Relaxed structures from a DFT study of HF adsorbed on bare GaAs(110)

They can include metastable forms and reference structures, such as a clean host or a free molecule. Learned potentials proposed many of the starting structures, and made any amorphous part.

A slab (As30FGa30H), relaxed in r2SCAN+rVV10 with the first 24 atoms held:
62
Lattice="11.9803 0 0 0 11.2952 0 0 0 25" pbc="T T F"
As 1.997 1.584 5
As 5.99 1.583 5.001
As 9.984 1.584 5
As 1.997 7.231 5
As 5.99 7.231 5
As 9.984 7.231 5
Ga 0 0.397 5.671
Ga 3.993 0.396 5.671
Ga 7.987 0.396 5.671
Ga 0 6.044 5.671
Ga 3.993 6.044 5.671
Ga 7.987 6.044 5.671
Ga 1.996 2.787 7.159
Ga 5.99 2.787 7.159
Ga 9.984 2.787 7.159
As 0 4.211 7.239
As 3.993 4.21 7.239
As 7.987 4.21 7.239
Ga 1.997 8.434 7.158
Ga 5.99 8.434 7.159
Ga 9.984 8.434 7.158
As 0 9.858 7.238
As 3.994 9.858 7.238
As 7.987 9.858 7.238
Ga 3.992 0.003 9.232
Ga 7.983 0.002 9.234
Ga 11.976 0.012 9.22
As 1.997 1.44 9.234
As 5.985 1.442 9.238
As 9.978 1.438 9.236
Ga 4.004 5.641 9.234
Ga 7.993 5.633 9.241
Ga 11.974 5.634 9.237
As 1.999 7.06 9.213
As 5.998 7.075 9.233
As 9.983 7.074 9.23
As 3.983 4.23 11.245
As 8 4.196 11.241
As 11.976 4.192 11.231
Ga 1.984 8.448 11.239
As 3.991 9.862 11.226
As 7.989 9.861 11.227
As 11.977 9.866 11.184
Ga 9.993 2.745 11.346
Ga 2.002 2.776 11.323
Ga 5.988 2.798 11.317
Ga 5.99 8.444 11.293
Ga 9.987 8.439 11.291
Ga 4.008 0.405 12.799
Ga 8.012 0.39 12.812
Ga 7.973 6.043 12.79
Ga 11.925 6.034 12.777
Ga 4.006 6.075 12.807
Ga 0.055 0.26 12.914
As 1.949 7.236 13.401
As 10.026 1.528 13.495
As 2.015 1.583 13.466
As 6.009 1.581 13.465
As 9.961 7.246 13.462
As 5.992 7.261 13.472
H 0.975 9.161 14.267
F 0.46 9.931 14.523

A slab (As30FGa30H), relaxed in r2SCAN+rVV10 with the first 24 atoms held:
62
Lattice="11.9803 0 0 0 11.2952 0 0 0 25" pbc="T T F"
As 1.997 1.584 5
As 5.99 1.583 5.001
As 9.984 1.584 5
As 1.997 7.231 5
As 5.99 7.231 5
As 9.984 7.231 5
Ga 0 0.397 5.671
Ga 3.993 0.396 5.671
Ga 7.987 0.396 5.671
Ga 0 6.044 5.671
Ga 3.993 6.044 5.671
Ga 7.987 6.044 5.671
Ga 1.996 2.787 7.159
Ga 5.99 2.787 7.159
Ga 9.984 2.787 7.159
As 0 4.211 7.239
As 3.993 4.21 7.239
As 7.987 4.21 7.239
Ga 1.997 8.434 7.158
Ga 5.99 8.434 7.159
Ga 9.984 8.434 7.158
As 0 9.858 7.238
As 3.994 9.858 7.238
As 7.987 9.858 7.238
Ga 0.002 0.003 9.232
Ga 3.998 0.012 9.22
Ga 7.991 0.002 9.234
As 1.996 1.44 9.234
As 5.996 1.438 9.237
As 9.989 1.441 9.238
Ga 4 5.634 9.237
Ga 7.981 5.633 9.241
Ga 11.97 5.642 9.234
As 1.994 7.06 9.213
As 5.99 7.073 9.23
As 9.976 7.075 9.233
As 0.011 4.23 11.245
As 3.998 4.192 11.231
As 7.974 4.196 11.241
Ga 2.01 8.449 11.239
As 0.003 9.862 11.227
As 3.997 9.866 11.184
As 7.985 9.861 11.227
Ga 5.981 2.745 11.346
Ga 1.992 2.777 11.323
Ga 9.987 2.797 11.317
Ga 5.987 8.439 11.291
Ga 9.985 8.444 11.293
Ga 7.962 0.39 12.812
Ga 11.967 0.405 12.799
Ga 4.049 6.033 12.777
Ga 8.002 6.043 12.79
Ga 11.969 6.075 12.807
Ga 3.939 0.261 12.915
As 2.045 7.236 13.401
As 5.948 1.527 13.496
As 1.978 1.583 13.466
As 9.965 1.581 13.465
As 6.014 7.246 13.462
As 9.982 7.261 13.472
H 3.019 9.159 14.268
F 3.533 9.931 14.523
